Relaxed structures: Bi(0001) on YVO4(100) (zircon structure)

The metal film is strained to fit the substrate, and the learned potential PET-MAD placed it. DFT then relaxed the substrate's upper half and the film's two nearest planes, with the rest of the film rigid.

The strained film alone (48 Bi atoms), relaxed in r2SCAN+rVV10:
48
Lattice="0 7.1046 0 -18.8153 0 0 0 0 33.2899" pbc="T T F"
Bi -16.101 1.428 17.698
Bi -11.392 1.418 17.694
Bi -6.692 1.425 17.695
Bi -1.984 1.432 17.698
Bi -18.453 4.972 17.694
Bi -13.746 4.98 17.699
Bi -9.047 4.984 17.698
Bi -4.339 4.976 17.694
Bi -13.746 2.484 19.35
Bi -9.042 2.485 19.35
Bi -4.338 2.485 19.35
Bi -16.1 6.036 19.349
Bi -6.693 6.038 19.349
Bi -1.988 6.037 19.349
Bi -18.451 2.487 19.357
Bi -11.396 6.039 19.357
Bi -16.099 3.38 21.97
Bi -11.395 3.38 21.97
Bi -6.691 3.38 21.97
Bi -1.987 3.38 21.97
Bi -18.451 6.933 21.97
Bi -13.747 6.933 21.97
Bi -9.043 6.933 21.97
Bi -4.339 6.933 21.97
Bi -16.099 1.012 23.582
Bi -11.395 1.012 23.582
Bi -6.691 1.012 23.582
Bi -1.987 1.012 23.582
Bi -18.451 4.564 23.582
Bi -13.747 4.564 23.582
Bi -9.043 4.564 23.582
Bi -4.339 4.564 23.582
Bi -18.451 2.196 25.981
Bi -13.747 2.196 25.981
Bi -9.043 2.196 25.981
Bi -4.339 2.196 25.981
Bi -16.099 5.748 25.981
Bi -11.395 5.748 25.981
Bi -6.691 5.748 25.981
Bi -1.987 5.748 25.981
Bi -16.099 3.38 27.594
Bi -11.395 3.38 27.594
Bi -6.691 3.38 27.594
Bi -1.987 3.38 27.594
Bi -18.451 6.933 27.594
Bi -13.747 6.933 27.594
Bi -9.043 6.933 27.594
Bi -4.339 6.933 27.594

The substrate's slab alone (72 O, 18 V and 18 Y atoms), relaxed in r2SCAN+rVV10:
108
Lattice="0 7.1046 0 -18.8153 0 0 0 0 33.2899" pbc="T T F"
O -14.511 0.005 5.5
O -8.239 0.005 5.5
O -1.967 0.005 5.5
O -15.28 3.553 5.5
O -9.009 3.553 5.5
O -2.737 3.553 5.5
O -16.808 1.301 6.636
O -10.537 1.301 6.636
O -4.265 1.301 6.636
O -12.981 2.253 6.631
O -6.709 2.253 6.631
O -0.437 2.253 6.631
O -12.982 4.854 6.63
O -6.71 4.854 6.63
O -0.438 4.854 6.63
O -16.807 5.805 6.63
O -10.536 5.805 6.63
O -4.264 5.805 6.63
V -15.665 0.001 6.69
V -9.393 0.001 6.69
V -3.121 0.001 6.69
V -14.125 3.554 6.689
V -7.854 3.554 6.689
V -1.582 3.554 6.689
Y -12.583 0.001 6.82
Y -6.311 0.001 6.82
Y -0.039 0.001 6.82
Y -17.208 3.552 6.821
Y -10.937 3.552 6.821
Y -4.665 3.552 6.821
O -15.182 3.553 8.068
O -8.91 3.553 8.068
O -2.638 3.553 8.068
O -14.607 7.101 8.069
O -8.335 7.101 8.069
O -2.063 7.101 8.069
O -17.719 3.552 9.008
O -11.447 3.552 9.008
O -5.176 3.552 9.008
O -18.343 7.104 9.008
O -12.072 7.104 9.008
O -5.8 7.104 9.008
V -17.247 0 10.317
Y -14.111 0 10.317
V -10.976 0 10.317
Y -7.84 0 10.317
V -4.704 0 10.317
Y -1.568 0 10.317
O -16.158 1.311 10.317
O -9.886 1.311 10.317
O -3.614 1.311 10.317
O -13.633 2.241 10.317
O -7.362 2.241 10.317
O -1.09 2.241 10.317
Y -15.679 3.552 10.317
V -12.544 3.552 10.317
Y -9.408 3.552 10.317
V -6.272 3.552 10.317
Y -3.136 3.552 10.317
V 0 3.552 10.317
O -13.633 4.863 10.317
O -7.362 4.863 10.317
O -1.09 4.863 10.317
O -16.158 5.794 10.317
O -9.886 5.794 10.317
O -3.614 5.794 10.317
O -18.347 0 11.624
O -12.075 0 11.624
O -5.803 0 11.624
O -17.718 3.552 11.625
O -11.446 3.552 11.625
O -5.174 3.552 11.625
O -15.18 3.554 12.564
O -8.909 3.554 12.564
O -2.637 3.554 12.564
O -14.611 7.101 12.563
O -8.339 7.101 12.563
O -2.067 7.101 12.563
Y -17.211 3.552 13.813
Y -10.939 3.552 13.813
Y -4.667 3.552 13.813
Y -12.585 7.104 13.813
Y -6.313 7.104 13.813
Y -0.041 7.104 13.813
V -15.666 -0.001 13.942
V -9.395 -0.001 13.942
V -3.123 -0.001 13.942
V -14.128 3.553 13.945
V -7.856 3.553 13.945
V -1.584 3.553 13.945
O -16.81 1.3 13.994
O -10.539 1.3 13.994
O -4.267 1.3 13.994
O -12.984 2.252 14.004
O -6.712 2.252 14.004
O -0.441 2.252 14.004
O -12.986 4.854 14.004
O -6.714 4.854 14.004
O -0.442 4.854 14.004
O -16.811 5.805 14.001
O -10.539 5.805 14.001
O -4.267 5.805 14.001
O -14.513 0.002 15.132
O -8.241 0.002 15.132
O -1.969 0.002 15.132
O -15.286 3.551 15.131
O -9.015 3.551 15.131
O -2.743 3.551 15.131

The strained film alone (48 Bi atoms), relaxed in r2SCAN+rVV10:
48
Lattice="0 7.1046 0 -18.8153 0 0 0 0 33.2899" pbc="T T F"
Bi -16.11 1.682 16.832
Bi -11.406 1.682 16.832
Bi -6.703 1.682 16.832
Bi -1.999 1.682 16.832
Bi -18.462 5.235 16.832
Bi -13.758 5.235 16.832
Bi -9.054 5.235 16.832
Bi -4.351 5.235 16.832
Bi -18.462 2.744 18.486
Bi -13.758 2.744 18.486
Bi -9.055 2.744 18.486
Bi -4.351 2.744 18.486
Bi -16.11 6.296 18.486
Bi -11.407 6.296 18.486
Bi -6.703 6.296 18.486
Bi -1.999 6.296 18.486
Bi -16.103 3.532 21.128
Bi -11.399 3.532 21.128
Bi -6.695 3.532 21.128
Bi -1.991 3.532 21.128
Bi -18.455 7.085 21.128
Bi -13.751 7.085 21.128
Bi -9.047 7.085 21.128
Bi -4.343 7.085 21.128
Bi -16.103 1.164 22.741
Bi -11.399 1.164 22.741
Bi -6.695 1.164 22.741
Bi -1.991 1.164 22.741
Bi -18.455 4.717 22.741
Bi -13.751 4.717 22.741
Bi -9.047 4.717 22.741
Bi -4.343 4.717 22.741
Bi -18.455 2.348 25.139
Bi -13.751 2.348 25.139
Bi -9.047 2.348 25.139
Bi -4.343 2.348 25.139
Bi -16.103 5.901 25.139
Bi -11.399 5.901 25.139
Bi -6.695 5.901 25.139
Bi -1.991 5.901 25.139
Bi -16.103 3.532 26.752
Bi -11.399 3.532 26.752
Bi -6.695 3.532 26.752
Bi -1.991 3.532 26.752
Bi -18.455 7.085 26.752
Bi -13.751 7.085 26.752
Bi -9.047 7.085 26.752
Bi -4.343 7.085 26.752
